Relaxed structures: I4122 CdAs2(100) on P-3m1 La2O3(01-11)

3 cells of CdAs2(100) on 4 of La2O3(01-11), with [010] along [2-1-10]; the film is strained by −1.2% and −1.9% in the plane and +2.0% along its normal. The learned potential PET-MAD placed the film on the substrate, for up to three pairs of terminations. DFT then relaxed up to 6 Å on each side of the interface, with the rest of the substrate held and the rest of the film rigid, and the same atoms of each slab alone.

The strained slab of I4122 CdAs2(100) alone (72 As and 36 Cd atoms), relaxed in r2SCAN+rVV10:
108
Lattice="-7.8482 0 0 0 -13.9259 0 0 0 38.4" pbc="T T F"
Cd -3.094 -6.226 7.172
As -2.983 -13.663 7.563
Cd -1.525 -11.572 7.581
As -3.4 -8.744 7.596
As -2.8 -3.697 7.604
As -4.44 -12.202 8.943
As -1.524 -9.453 9.003
Cd -6.993 -1.947 9.001
As -1.352 -5.01 9.131
As -4.72 -7.421 9.227
As -4.525 -3.003 9.197
As -1.437 -0.56 9.275
As -2.945 -10.92 10.478
As -2.958 -6.304 10.582
As -3.063 -1.707 10.724
Cd -4.905 -13.689 11.115
Cd -1.053 -12.659 11.25
Cd -4.89 -9.185 11.2
Cd -1.102 -8.028 11.344
Cd -4.872 -4.615 11.307
Cd -1.151 -3.466 11.319
As -6.878 -10.942 11.75
As -6.897 -6.316 11.755
As -6.871 -1.641 11.799
As -5.374 -12.087 13.274
As -0.551 -9.808 13.273
As -5.374 -7.445 13.274
As -0.551 -5.166 13.273
As -5.374 -2.803 13.274
As -0.551 -0.524 13.273
As -6.888 -13.269 14.777
As -6.888 -8.627 14.777
As -6.888 -3.985 14.777
Cd -0.989 -11.508 15.335
Cd -4.931 -10.386 15.331
Cd -0.989 -6.866 15.335
Cd -4.931 -5.744 15.331
Cd -0.989 -2.224 15.335
Cd -4.931 -1.102 15.331
As -2.962 -13.267 15.824
As -2.962 -8.625 15.824
As -2.962 -3.983 15.824
As -4.475 -12.129 17.351
As -1.45 -9.766 17.352
As -4.475 -7.487 17.351
As -1.45 -5.124 17.352
As -4.475 -2.845 17.351
As -1.45 -0.482 17.352
As -2.964 -10.948 18.855
As -2.964 -6.306 18.855
As -2.964 -1.664 18.855
Cd -4.913 -13.829 19.413
Cd -1.007 -12.707 19.409
Cd -4.913 -9.187 19.413
Cd -1.007 -8.064 19.409
Cd -4.913 -4.545 19.413
Cd -1.007 -3.423 19.409
As -6.886 -10.946 19.902
As -6.886 -6.304 19.902
As -6.886 -1.662 19.902
As -5.374 -12.087 21.43
As -0.551 -9.808 21.429
As -5.374 -7.445 21.43
As -0.551 -5.166 21.429
As -5.374 -2.803 21.43
As -0.551 -0.524 21.429
As -6.888 -13.269 22.933
As -6.888 -8.627 22.933
As -6.888 -3.985 22.933
Cd -0.989 -11.508 23.491
Cd -4.931 -10.386 23.487
Cd -0.989 -6.866 23.491
Cd -4.931 -5.744 23.487
Cd -0.989 -2.224 23.491
Cd -4.931 -1.102 23.487
As -2.962 -13.267 23.98
As -2.962 -8.625 23.98
As -2.962 -3.983 23.98
As -4.475 -12.129 25.507
As -1.45 -9.766 25.508
As -4.475 -7.487 25.507
As -1.45 -5.124 25.508
As -4.475 -2.845 25.507
As -1.45 -0.482 25.508
As -2.96 -10.956 26.994
As -2.96 -6.314 26.994
As -2.96 -1.673 26.994
Cd -5.024 -13.923 27.412
Cd -5.024 -9.281 27.412
Cd -5.024 -4.639 27.412
Cd -1.068 -12.762 27.686
Cd -1.068 -8.12 27.686
Cd -1.068 -3.478 27.686
As -6.992 -10.901 28.14
As -6.992 -6.259 28.14
As -6.992 -1.617 28.14
As -5.424 -12.197 29.524
As -5.424 -7.555 29.524
As -5.424 -2.913 29.524
As -0.657 -9.788 29.716
As -0.657 -5.146 29.716
As -0.657 -0.504 29.716
As -7.089 -13.036 31.144
As -7.089 -8.394 31.144
As -7.089 -3.752 31.144
Cd -5.333 -10.26 31.217
Cd -5.333 -5.618 31.217
Cd -5.333 -0.976 31.217
